Relaxed structures: amorphous SiO2/HfO2 with an oxide layer of 50% Ge and 50% Sn

Each slab has the added oxide between SiO2 below and HfO2 above. Learned potentials melted, quenched and relaxed it. DFT then relaxed only its middle, for up to 12 steps.

A slab (Ge4Hf24O112Si24Sn4), relaxed in r2SCAN:
168
Lattice="10.5 0 0 0 10.5 0 0 0 29" pbc="T T F"
O 0.204 5.249 5.108
O 2.096 7.242 5.241
O 9.776 2.42 5.363
O 7.37 8.236 5.446
O 7.091 1.838 5.508
O 10 7.893 5.464
O 4.869 7.239 5.577
O 8.949 10.359 5.572
Si 0.604 6.722 5.729
Si 10.411 3.842 5.945
Si 8.625 1.405 5.995
Si 8.78 8.806 6.045
O 4.255 3.054 6.113
Si 3.409 7.758 6.086
O 3.461 9.398 6.111
Si 6.324 7.329 6.299
Si 5.748 2.313 6.396
O 1.421 3.504 6.528
O 7.015 5.874 6.488
O 5.224 0.851 6.917
O 9.135 4.276 6.858
Si 2.862 2.906 7.035
Si 3.783 0.12 7.142
O 2.651 1.291 7.104
O 6.499 3.457 7.268
Si 7.624 4.631 7.312
O 0.657 6.54 7.346
O 8.755 1.414 7.638
O 3.221 7.095 7.564
O 8.639 8.682 7.693
O 6.136 8.044 7.763
Si 1.826 6.92 8.387
O 3.176 3.6 8.493
O 3.758 9.966 8.603
Si 7.291 8.768 8.653
O 7.843 4.937 8.876
O 7.026 10.352 8.9
O 0.175 4.054 9.012
Si 8.15 1.043 9.082
O 1.604 8.349 9.066
Si 1.811 4.155 9.37
O 2.08 5.75 9.478
O 7.456 2.344 9.705
Si 9.325 4.798 9.681
Si 2.639 9.423 9.713
O 9.441 0.614 9.971
O 7.543 8.065 10.065
O 1.53 10.463 10.321
O 9.939 6.154 10.39
O 1.921 3.291 10.721
Si 0.006 10.373 10.923
O 3.411 8.729 10.966
O 8.914 4.069 11.106
O 9.854 8.894 11.18
Ge 7.308 2.992 11.346
Si 8.296 8.485 11.438
O 6.336 4.469 11.499
O 4.617 6.513 11.636
O 5.944 1.747 11.879
Si 3.814 7.792 12.222
O 7.497 9.69 12.156
Sn 9.72 5.688 12.334
O 0.079 0.569 12.381
Si 5.209 5.183 12.393
O 8.17 7.159 12.384
O 8.348 2.067 12.488
Sn 2.336 3.462 12.565
Ge 7.148 0.809 12.711
O 4.076 4.135 12.873
O 1.175 4.957 13.124
O 2.596 7.208 13.137
O 4.596 8.73 13.337
O 1.918 1.962 13.648
O 0.034 7.021 13.711
Si 0.875 0.728 13.759
O 8.696 4.954 13.842
O 5.782 5.796 13.777
Si 1.483 6.396 13.987
O 1.725 9.888 14.069
Hf 7.52 6.435 14.252
O 7.017 0.655 14.443
Sn 3.511 9.555 14.745
O 4.345 0.816 14.883
O 10.329 1.015 14.991
O 7.665 8.243 14.987
O 2.002 6.14 15.514
Ge 7.252 9.824 15.462
O 5.34 3.443 15.565
Ge 4.234 2.122 15.979
O 7.131 5.531 16.199
O 2.65 2.758 16.299
Si 6.643 3.949 16.335
Si 10.085 0.464 16.48
O 7.852 2.928 16.459
O 3.34 8.714 16.504
O 8.675 10.119 16.578
O 6.178 9.79 16.795
O 0.693 9.92 16.93
Hf 2.338 6.038 17.497
O 9.847 1.573 17.698
O 4.512 1.711 17.713
O 6.328 4.136 18.004
Sn 2.311 9.487 18.023
O 1.173 4.472 18.05
O 1.229 7.671 18.094
O 3.72 4.581 18.221
Hf 7.38 6.102 18.21
O 6.243 7.756 18.165
Hf 2.592 2.812 18.315
Hf 7.543 9.423 18.32
O 1.934 0.914 18.544
Hf 7.996 2.633 18.46
O 8.752 7.511 18.544
O 7.033 0.905 18.58
O 8.741 4.707 18.775
O 3.527 6.956 18.92
O 3.986 9.723 19.22
O 9.295 9.829 19.422
Hf 5.2 0.936 19.502
Hf 0.111 0.899 19.571
Hf 10.427 7.988 19.6
Hf 5.077 4.206 19.667
Hf 10.466 4.308 19.681
Hf 4.96 7.957 19.658
O 3.927 2.567 19.949
O 9.322 2.497 19.951
O 6.237 6.008 20.022
O 6.469 2.739 20.106
O 1.272 2.753 20.08
O 1.223 9.534 20.078
O 6.375 9.571 20.105
O 0.707 6.143 20.174
O 5.213 0.876 21.76
O 10.464 0.877 21.759
O 5.213 4.376 21.762
O 10.463 4.375 21.756
O 5.213 7.875 21.758
O 10.462 7.881 21.758
O 2.492 0.88 21.953
O 7.742 0.873 21.959
O 2.491 4.379 21.955
O 7.74 4.372 21.955
O 2.491 7.881 21.95
O 7.741 7.877 21.956
Hf 1.377 2.629 22.241
Hf 6.626 2.623 22.245
Hf 1.377 6.131 22.238
Hf 6.627 6.125 22.243
Hf 1.374 9.63 22.239
Hf 6.626 9.626 22.244
Hf 3.961 0.877 23.345
Hf 9.214 0.875 23.347
Hf 3.963 4.378 23.346
Hf 9.214 4.374 23.342
Hf 3.961 7.879 23.342
Hf 9.213 7.878 23.344
O 0.008 2.629 23.715
O 5.257 2.626 23.718
O 0.009 6.13 23.712
O 5.259 6.13 23.718
O 0.005 9.63 23.714
O 5.252 9.626 23.712
O 2.815 2.63 23.77
O 8.067 2.626 23.772
O 2.817 6.13 23.765
O 8.069 6.125 23.767
O 2.81 9.63 23.769
O 8.062 9.626 23.777

A slab (Ge4Hf24O112Si24Sn4), relaxed in r2SCAN:
168
Lattice="10.5 0 0 0 10.5 0 0 0 29" pbc="T T F"
O 5.003 0.852 5.149
O 7.592 0.254 5.159
O 8.409 8.034 5.164
O 2.281 0.068 5.435
O 10.147 10.115 5.385
O 7.334 5.437 5.536
O 4.732 4.597 5.598
O 6.743 2.852 5.704
Si 8.635 9.6 5.686
Si 6.46 1.243 5.819
Si 3.574 0.929 5.947
O 3.147 2.494 5.902
O 2.041 4.934 5.872
O 9.927 5.965 5.969
Si 8.407 6.592 5.994
Si 6.264 4.363 6.154
Si 3.355 4.049 6.287
Si 0.918 10.482 6.333
Si 0.693 5.272 6.74
O 0.814 1.424 7.056
O 8.428 9.501 7.295
O 3.861 0.274 7.423
O 6.341 0.931 7.411
O 0.218 3.897 7.405
O 7.872 6.981 7.486
O 0.94 9.397 7.537
O 5.873 8.886 7.602
O 6.105 4.55 7.786
O 3.555 4.084 7.913
O 1.153 6.205 7.967
Si 7.405 8.448 7.991
Si 0.314 2.493 8.146
Si 5.293 10.36 8.064
O 9.287 2.164 8.539
Si 4.897 4.13 8.826
Si 0.618 9.371 9.172
O 1.31 2.722 9.399
O 5.303 2.736 9.513
Si 1.026 6.463 9.546
O 0.167 7.854 9.621
O 7.547 8.374 9.588
O 10.058 0.009 9.742
O 5.249 10.448 9.683
Si 9.272 1.422 10.005
O 1.979 9.671 9.99
O 4.613 5.112 10.054
O 2.507 6.731 10.145
O 5.057 7.601 10.163
O 0.4 5.124 10.287
O 7.79 1.212 10.562
Si 0.696 3.557 10.671
Si 4.001 6.473 10.656
Si 6.545 7.914 10.759
O 9.907 2.591 11.02
Sn 6.39 2.454 11.079
Si 5.22 10.209 11.304
O 7.046 6.601 11.522
Si 2.28 9.837 11.578
O 6.393 9.18 11.747
O 3.849 9.55 11.792
O 2.091 0.923 11.89
O 1.729 3.52 11.907
O 5.422 1.117 12.097
O 6.672 4.052 12.108
O 4.001 6.328 12.259
O 1.455 8.818 12.502
Si 7.055 5.5 12.688
Si 2.139 2.224 12.808
O 8.582 5.503 13.21
O 3.549 2.636 13.483
O 9.557 9.598 13.643
Si 4.401 6.511 13.806
O 1.013 1.965 13.939
O 6.013 5.947 13.929
O 4.506 8.051 14.264
Sn 0.832 9.044 14.377
Si 9.297 5.231 14.627
O 9.59 3.568 14.715
O 6.488 2.869 14.753
O 3.514 5.627 14.808
O 0.182 5.996 14.768
O 2.252 10.315 14.906
Sn 4.67 2.275 14.989
Ge 8.563 9.478 15.075
O 7.28 8.349 15.182
Ge 0.634 2.828 15.359
O 8.038 0.608 15.451
O 2.049 7.881 15.584
Hf 8.101 2.502 15.749
O 8.112 5.268 15.728
Hf 3.697 9.186 15.671
O 4.624 0.552 15.997
Sn 1.855 5.923 16.001
O 9.926 8.746 16.016
O 1.701 3.915 16.073
Hf 6.743 6.725 16.176
O 10.282 1.814 16.488
O 4.429 3.028 16.765
O 5.002 8.007 16.963
O 5.951 5.578 17.646
O 0.558 6.465 17.603
O 8.101 2.514 17.736
O 3.03 5.782 17.737
O 8.049 7.081 17.669
O 3.201 9.697 17.805
O 8.464 9.862 17.968
Hf 4.155 1.237 18.07
Hf 9.888 8.082 18.05
O 0.441 9.921 18.135
Hf 9.661 0.992 18.234
Hf 4.439 4.36 18.379
O 2.767 2.76 18.473
Ge 4.643 8.592 18.592
O 5.526 10.195 18.726
O 5.483 2.377 18.943
Hf 1.765 6.103 19.358
Hf 7.181 6.193 19.391
Hf 7.298 9.625 19.529
Hf 1.905 9.731 19.479
O 0.592 1.465 19.612
Hf 7.253 3.021 19.554
O 0.732 4.397 19.632
O 0.809 7.946 19.634
O 6.017 7.907 19.563
Ge 1.606 2.909 19.768
O 5.946 4.612 19.842
O 3.372 8.117 19.795
O 3.27 0.764 19.931
O 8.296 1.066 19.92
O 8.465 4.631 19.883
O 8.584 8.028 19.924
O 3.3 4.741 20.02
O 2.108 2.803 21.578
O 7.357 2.806 21.589
O 2.105 6.307 21.582
O 7.353 6.309 21.595
O 2.104 9.798 21.578
O 7.351 9.802 21.591
O 4.637 2.802 21.779
O 9.884 2.804 21.784
O 4.635 6.302 21.776
O 9.882 6.304 21.783
O 4.633 9.8 21.785
O 9.88 9.799 21.787
Hf 3.523 1.05 22.061
Hf 8.772 1.052 22.073
Hf 3.522 4.551 22.061
Hf 8.769 4.552 22.076
Hf 3.518 8.05 22.064
Hf 8.766 8.052 22.078
Hf 0.862 2.8 23.167
Hf 6.107 2.8 23.173
Hf 0.856 6.301 23.169
Hf 6.101 6.301 23.176
Hf 0.86 9.798 23.168
Hf 6.105 9.8 23.176
O 2.155 1.048 23.532
O 7.402 1.053 23.544
O 2.155 4.547 23.535
O 2.155 8.053 23.542
O 4.96 1.052 23.595
O 10.215 1.052 23.596
O 7.401 4.549 23.55
O 4.958 4.554 23.593
O 10.214 4.554 23.598
O 4.958 8.048 23.595
O 10.213 8.048 23.6
O 7.401 8.056 23.556

A slab (Ge4Hf24O112Si24Sn4), relaxed in r2SCAN:
168
Lattice="10.5 0 0 0 10.5 0 0 0 29" pbc="T T F"
O 1.678 7.81 5.027
O 2.26 10.498 5.259
O 1.025 2.388 5.469
O 1.518 5.007 5.524
O 9.948 6.637 5.492
O 4.038 8.484 5.678
O 7.526 5.428 5.798
Si 1.042 6.544 5.808
Si 2.509 8.99 5.785
Si 2.102 1.363 6.134
O 3.497 2.172 6.124
O 5.747 3.474 6.199
Si 0.705 3.779 6.244
O 9.637 4.157 6.217
O 5.216 6.1 6.159
O 5.687 0.768 6.284
Si 9.001 5.64 6.346
Si 6.244 4.941 6.645
Si 4.978 2.168 6.739
Si 4.938 7.596 6.687
O 6.199 8.6 6.959
O 2.074 9.091 7.337
O 1.365 6.654 7.407
Si 6.011 10.142 7.426
O 1.629 1.094 7.683
O 0.963 3.523 7.846
O 8.922 6.267 7.838
O 7.383 0.137 8.093
O 9.574 1.588 8.143
O 4.189 7.248 8.055
O 6.573 4.87 8.252
Si 1.471 7.997 8.332
O 4.911 2.234 8.382
Si 0.591 2.062 8.486
O 4.709 10.22 8.451
O 10.448 8.305 8.759
Si 8.236 1.189 8.961
O 7.272 2.444 8.993
Si 9.412 7.096 9.188
Si 7.276 3.983 9.416
O 8.84 4.227 9.709
Si 3.932 7.448 9.659
O 2.324 7.674 9.666
O 0.849 2.068 10.046
Si 4.278 10.271 10.009
O 8.185 7.726 10.088
Sn 4.816 2.737 10.234
O 2.696 0.051 10.33
O 10.15 6.182 10.344
O 8.731 0.711 10.389
O 4.597 8.738 10.401
O 4.487 6.287 10.649
O 3.092 3.516 10.654
O 6.242 3.994 10.675
O 5.098 0.894 10.858
Si 9.741 4.74 10.98
Si 1.682 2.916 11.155
O 0.65 4.107 11.492
Si 7.929 7.987 11.69
O 0.414 10.179 11.732
Si 1.968 0.193 11.8
Si 9.37 0.226 11.778
O 6.39 7.613 12.029
Si 5.048 6.695 12.146
O 8.364 9.499 12.14
O 8.699 4.334 12.176
O 1.966 1.766 12.268
O 8.824 7.077 12.712
O 9.403 1.517 12.764
O 2.907 9.897 12.836
O 3.828 7.446 12.93
O 5.388 5.369 13.029
Ge 8.669 3.008 13.309
Si 3.601 8.799 13.805
O 7.139 2.434 13.925
O 5.078 9.127 14.367
O 2.867 4.089 14.554
Sn 8.744 7.586 14.593
O 9.371 3.778 14.683
Sn 4.627 4.922 14.753
O 7.859 9.299 14.954
O 2.621 8.686 15.065
O 0.089 7.428 15.202
Si 6.592 2.244 15.451
O 5.965 0.768 15.621
Ge 6.249 9.542 15.575
O 5.643 3.529 15.723
O 7.638 6.466 15.74
O 4.25 6.447 15.899
Ge 1.156 8.604 15.957
O 0.57 2.228 16.28
Sn 2.267 3.341 16.252
O 0.316 10.028 16.385
O 3.428 1.781 16.563
Hf 9.582 3.581 16.587
O 7.737 2.279 16.684
O 0.764 4.753 16.93
O 6.196 8.63 17.143
O 1.723 7.735 17.406
O 3.366 4.377 17.644
Hf 7.379 6.873 17.655
Hf 3.825 6.386 17.813
Hf 0.42 0.867 17.895
O 8.88 5.119 17.927
O 9.239 7.73 17.882
O 8.835 0.107 18.022
O 5.775 5.687 18.131
O 2.23 10.293 18.146
Hf 0.294 6.359 18.229
O 5.753 0.589 18.274
Ge 7.468 1.209 18.407
Hf 3.665 1.27 18.413
O 9.663 2.525 18.447
O 1.817 2.314 18.735
O 2.144 6.09 18.992
O 4.065 8.066 19.033
O 7.201 2.734 19.297
Hf 5.689 9.317 19.431
Hf 2.38 4.107 19.523
O 7.266 8.035 19.472
Hf 2.163 8.872 19.513
Hf 9.135 9.075 19.5
O 4.184 2.792 19.621
Hf 8.958 3.944 19.64
Hf 5.663 4.186 19.569
O 0.366 7.872 19.764
O 0.282 4.886 19.91
O 0.313 10.423 19.872
O 7.45 0.047 20.031
O 7.414 5.172 20.115
O 4.061 5.287 20.101
O 3.913 10.363 20.055
O 2.172 4.017 21.676
O 5.674 4.017 21.678
O 9.174 4.019 21.68
O 2.174 9.267 21.665
O 5.671 9.27 21.666
O 9.174 9.273 21.664
O 2.173 1.294 21.86
O 5.673 1.294 21.863
O 9.173 1.298 21.861
O 2.174 6.541 21.871
O 5.674 6.542 21.869
O 9.174 6.544 21.86
Hf 0.422 0.179 22.147
Hf 3.922 0.178 22.146
Hf 7.423 0.181 22.146
Hf 0.423 5.427 22.16
Hf 3.923 5.427 22.161
Hf 7.424 5.427 22.162
Hf 9.174 8.015 23.247
Hf 2.173 2.76 23.256
Hf 5.673 2.76 23.258
Hf 9.174 2.76 23.259
Hf 2.174 8.016 23.252
Hf 5.674 8.016 23.252
O 0.424 4.053 23.632
O 3.922 4.053 23.631
O 7.422 4.053 23.634
O 0.422 9.306 23.618
O 3.921 9.307 23.619
O 7.42 9.306 23.615
O 0.423 1.61 23.678
O 3.922 1.611 23.676
O 7.423 1.611 23.68
O 0.419 6.866 23.682
O 3.924 6.866 23.685
O 7.427 6.867 23.682

A slab (Ge4Hf24O112Si24Sn4), relaxed in r2SCAN:
168
Lattice="10.5 0 0 0 10.5 0 0 0 29" pbc="T T F"
O 0.426 2.668 5.008
O 3.056 2.138 5.13
O 5.72 2.302 5.073
O 8.345 2.953 5.16
O 6.562 4.777 5.639
Si 6.883 3.196 5.768
Si 4.426 1.811 5.921
Si 9.728 3.36 5.869
Si 1.737 2.535 5.964
O 10.031 4.957 5.994
O 4.343 6.039 5.963
O 3.531 8.483 6.041
O 1.696 6.511 6.142
O 4.562 0.267 6.298
Si 3.181 6.99 6.543
O 1.871 3.975 6.732
Si 5.746 5.693 6.688
Si 0.891 5.282 6.834
O 1.403 1.349 7.04
O 6.633 6.939 7.176
Si 4.098 9.515 7.164
O 4.299 2.592 7.344
O 6.863 2.815 7.363
O 9.836 2.84 7.423
O 9.449 0.381 7.898
Si 0.095 1.511 7.995
O 5.412 4.876 8.049
O 5.341 8.984 8.053
Si 5.512 3.273 8.163
O 3.284 7.019 8.178
O 7.892 8.933 8.225
O 2.936 9.624 8.316
O 0.522 5.616 8.372
Si 6.588 8.017 8.38
Si 8.171 10.376 8.907
Si 1.913 6.362 9.118
O 6.666 0.571 9.192
O 0.943 1.779 9.38
O 3.806 1.183 9.589
O 5.649 2.849 9.708
O 1.551 7.78 9.791
Si 2.672 8.965 9.768
O 6.35 7.456 9.87
Si 5.408 1.273 10.042
Si 2.263 1.198 10.146
O 2.477 5.354 10.232
O 8.765 10.292 10.404
O 1.919 10.159 10.519
O 4.044 8.662 10.615
Si 5.287 7.683 11.076
O 4.606 6.307 11.51
O 5.401 0.782 11.586
O 2.372 1.857 11.649
Si 3.226 5.477 11.695
Si 8.994 0.535 11.812
O 0.016 0.997 11.837
O 8.087 1.879 11.964
O 3.726 3.978 12.039
O 6.123 8.298 12.318
Si 1.3 1.191 12.739
O 2.208 6.258 12.703
Sn 4.008 0.377 12.927
O 6.351 3.479 13.138
O 8.8 10.082 13.092
O 2.133 10.416 13.27
Si 7.678 2.59 13.369
Ge 4.653 3.566 13.465
O 8.819 3.613 13.881
Si 5.861 8.51 13.926
O 0.935 2.133 13.973
O 4.533 9.406 14.034
O 4.141 1.987 14.067
O 4.064 4.919 14.364
O 7.524 1.392 14.478
Sn 1.546 6.639 14.51
O 5.602 7.099 14.628
Si 8.178 10.378 14.574
O 7.061 9.232 14.714
O 0.175 5.288 14.769
O 0.756 8.344 14.962
Si 9.579 4.208 15.187
Ge 4.53 6.098 15.543
Ge 1.161 2.129 15.705
O 9.236 10.351 15.794
O 2.618 3.088 15.95
O 5.398 3.276 15.869
O 2.915 6.642 15.958
O 10.22 3.018 16.096
O 8.43 4.825 16.191
Ge 4.079 2.213 16.392
Sn 10.414 8.942 16.649
O 1.528 0.737 16.677
O 4.989 0.783 16.706
Sn 6.834 3.985 16.917
O 5.533 5.695 16.907
O 9.107 7.5 16.952
O 7.249 2.414 18.184
O 0.883 7.949 18.21
O 3.628 2.311 18.253
O 10.363 10.174 18.407
Hf 8.804 6.41 18.494
O 7.174 4.968 18.625
O 0.134 5.265 18.633
O 3.69 7.508 18.606
O 6.967 7.472 18.625
O 7.138 10.337 18.644
Hf 5.337 0.88 18.731
O 0.053 2.228 18.651
O 3.574 5.017 18.681
Hf 1.834 1.048 18.767
O 3.559 10.32 18.764
Hf 8.844 1.056 18.91
Hf 1.964 6.333 18.938
Hf 5.313 6.341 18.986
O 9.037 7.734 20
O 5.408 2.461 20.087
Hf 3.638 3.604 20.066
Hf 0.093 3.741 20.067
Hf 0.207 8.884 20.062
Hf 3.637 8.859 20.137
Hf 7.125 8.867 20.081
O 1.949 2.502 20.198
Hf 7.166 3.62 20.183
O 8.773 2.422 20.376
O 1.877 7.672 20.474
O 5.358 7.743 20.485
O 5.395 10.223 20.523
O 8.913 10.248 20.537
O 1.713 10.3 20.466
O 1.837 4.988 20.567
O 5.407 4.984 20.562
O 8.849 4.954 20.552
O 0.114 3.847 22.223
O 3.616 3.847 22.22
O 7.124 3.845 22.223
O 0.114 9.098 22.212
O 3.615 9.099 22.213
O 7.119 9.094 22.215
O 0.114 1.125 22.407
O 3.618 1.125 22.409
O 7.117 1.122 22.404
O 0.112 6.372 22.415
O 3.614 6.371 22.416
O 7.117 6.371 22.416
Hf 1.864 0.011 22.693
Hf 5.366 0.008 22.697
Hf 8.865 0.005 22.693
Hf 1.862 5.257 22.706
Hf 5.365 5.259 22.707
Hf 8.864 5.254 22.71
Hf 0.114 2.59 23.802
Hf 3.617 2.594 23.802
Hf 7.118 2.587 23.802
Hf 0.113 7.846 23.799
Hf 3.612 7.847 23.799
Hf 7.115 7.844 23.802
O 1.865 1.443 24.222
O 5.369 1.443 24.225
O 8.863 1.438 24.223
O 1.867 3.884 24.177
O 5.364 3.885 24.177
O 8.866 3.882 24.185
O 1.862 6.697 24.23
O 5.364 6.699 24.229
O 8.862 6.695 24.232
O 1.861 9.138 24.165
O 5.361 9.139 24.171
O 8.865 9.137 24.171

A slab (Ge4Hf24O112Si24Sn4), relaxed in r2SCAN:
168
Lattice="10.5 0 0 0 10.5 0 0 0 29" pbc="T T F"
O 8.34 2.939 5.08
O 9.342 5.638 5.319
O 2.795 9.296 5.51
O 0.24 7.899 5.644
O 4.373 0.968 5.668
O 0.444 3.66 5.678
Si 9.357 4.074 5.766
O 2.63 5.498 5.785
O 7.881 7.636 6.041
O 5.598 9.187 6.09
O 5.832 3.13 6.208
Si 9.432 7.019 6.187
Si 4.148 9.952 6.216
O 2.979 3.093 6.285
Si 1.805 4.212 6.41
O 5.072 6.774 6.378
Si 1.552 8.604 6.383
Si 4.413 2.364 6.516
Si 7.42 2.819 6.488
Si 6.339 7.835 6.655
Si 3.541 6.37 6.833
O 8.438 3.956 7.164
O 2.469 7.542 7.248
O 0.802 9.751 7.247
O 7.462 1.465 7.422
O 9.897 6.681 7.727
O 3.784 10.035 7.808
O 1.189 4.68 7.867
O 4.423 2.023 8.105
O 3.766 5.393 8.108
O 6.7 7.83 8.232
Si 0.62 0.262 8.486
O 9.77 1.144 8.472
O 1.883 1.278 8.486
Si 3.447 0.871 8.67
Si 0.252 5.694 8.728
Si 8.202 1.289 8.876
O 7.238 5.494 9.531
O 8.022 2.788 9.55
Si 3.073 5.859 9.557
Si 7.18 7.128 9.642
O 9.748 4.863 9.691
O 1.471 6.235 9.659
O 0.594 9.839 9.813
O 7.655 0.214 9.907
O 3.699 7.314 9.903
Si 8.27 4.312 10.067
O 3.706 0.629 10.234
O 8.579 7.629 10.363
O 3.579 4.758 10.648
O 6.217 7.697 10.797
Ge 4.595 7.674 11.332
Si 0.328 10.058 11.396
Si 8.046 0.472 11.492
O 9.67 0.717 11.576
Si 3.366 0.104 11.716
O 8.055 4.15 11.688
Si 8.656 8.22 11.898
O 10.217 8.698 12.045
O 4.113 9.192 11.952
O 1.764 10.452 12.018
O 7.151 1.667 12.066
Si 4.225 4.799 12.152
O 7.747 9.553 12.174
O 5.534 3.841 12.304
O 4.559 6.37 12.487
Si 7.026 3.225 12.554
O 3.915 1.197 12.787
O 8.188 7.215 13.077
O 3.085 4.364 13.204
O 7.344 3.131 14.142
Sn 3.447 0.901 14.649
Si 7.757 7.38 14.64
O 3.79 9.396 14.631
O 9.951 2.034 14.944
O 6.507 6.371 14.987
Sn 2.703 4.774 15.053
O 7.346 8.903 15.068
O 1.661 0.08 15.168
O 0.92 7.933 15.2
O 2.458 2.678 15.311
O 3.371 6.865 15.305
Ge 8.406 2.679 15.463
O 0.839 5.26 15.475
O 9.085 6.943 15.485
Ge 2.469 8.686 15.54
Si 0.145 6.682 15.866
Ge 5.059 6.518 15.964
O 4.789 0.988 16.139
Sn 0.937 1.646 16.191
O 4.359 4.784 16.188
O 8.624 4.19 16.298
Hf 6.254 9.962 16.331
O 7.825 1.27 16.492
O 5.204 8.246 16.546
O 2.465 8.831 17.304
O 0.008 6.678 17.537
O 10.496 2.631 17.717
O 1.993 0.793 17.777
O 5.297 6.3 17.901
O 7.455 9.591 17.939
O 10.093 10.023 17.924
O 5.228 3.01 18.077
O 2.698 3.157 18.067
Hf 9.076 4.713 18.145
O 8.01 6.482 18.103
Hf 3.988 1.402 18.238
O 2.773 6.329 18.174
O 4.859 10.011 18.222
Sn 9.043 1.207 18.332
Hf 4.013 8.045 18.339
Hf 4.02 4.664 18.432
Hf 9.124 8.223 18.362
O 8.094 2.977 18.516
O 0.235 4.705 19.365
Hf 1.302 10.064 19.364
Hf 1.332 2.871 19.525
Hf 1.36 6.446 19.548
Hf 6.634 6.423 19.614
O 0.186 8.184 19.62
Hf 6.492 2.981 19.67
Hf 6.367 9.942 19.692
O 0.12 1.194 19.832
O 5.432 8.094 19.846
O 5.378 1.262 19.852
O 5.42 4.755 19.922
O 7.883 0.95 19.974
O 2.734 1.189 20.029
O 7.974 4.825 20.042
O 7.988 8.221 20.043
O 2.693 8.33 19.956
O 2.678 4.687 20.098
O 1.553 2.956 21.704
O 6.805 2.956 21.694
O 1.554 6.455 21.705
O 6.806 6.456 21.694
O 1.553 9.958 21.705
O 6.804 9.957 21.695
O 4.079 2.952 21.899
O 9.332 2.953 21.895
O 4.08 6.451 21.898
O 9.333 6.453 21.893
O 4.079 9.952 21.899
O 9.331 9.951 21.896
Hf 2.966 1.202 22.191
Hf 8.218 1.202 22.179
Hf 2.966 4.701 22.191
Hf 8.218 4.702 22.179
Hf 2.967 8.201 22.19
Hf 8.219 8.202 22.179
Hf 0.301 2.951 23.287
Hf 5.555 2.951 23.281
Hf 0.301 6.451 23.287
Hf 5.555 6.451 23.28
Hf 0.301 9.951 23.287
Hf 5.555 9.95 23.281
O 6.848 4.704 23.65
O 6.847 8.203 23.649
O 1.595 1.205 23.664
O 4.408 1.201 23.712
O 6.848 1.204 23.651
O 9.655 1.202 23.707
O 1.595 4.702 23.663
O 4.408 4.702 23.712
O 9.654 4.703 23.709
O 1.596 8.204 23.661
O 4.408 8.201 23.712
O 9.654 8.2 23.709
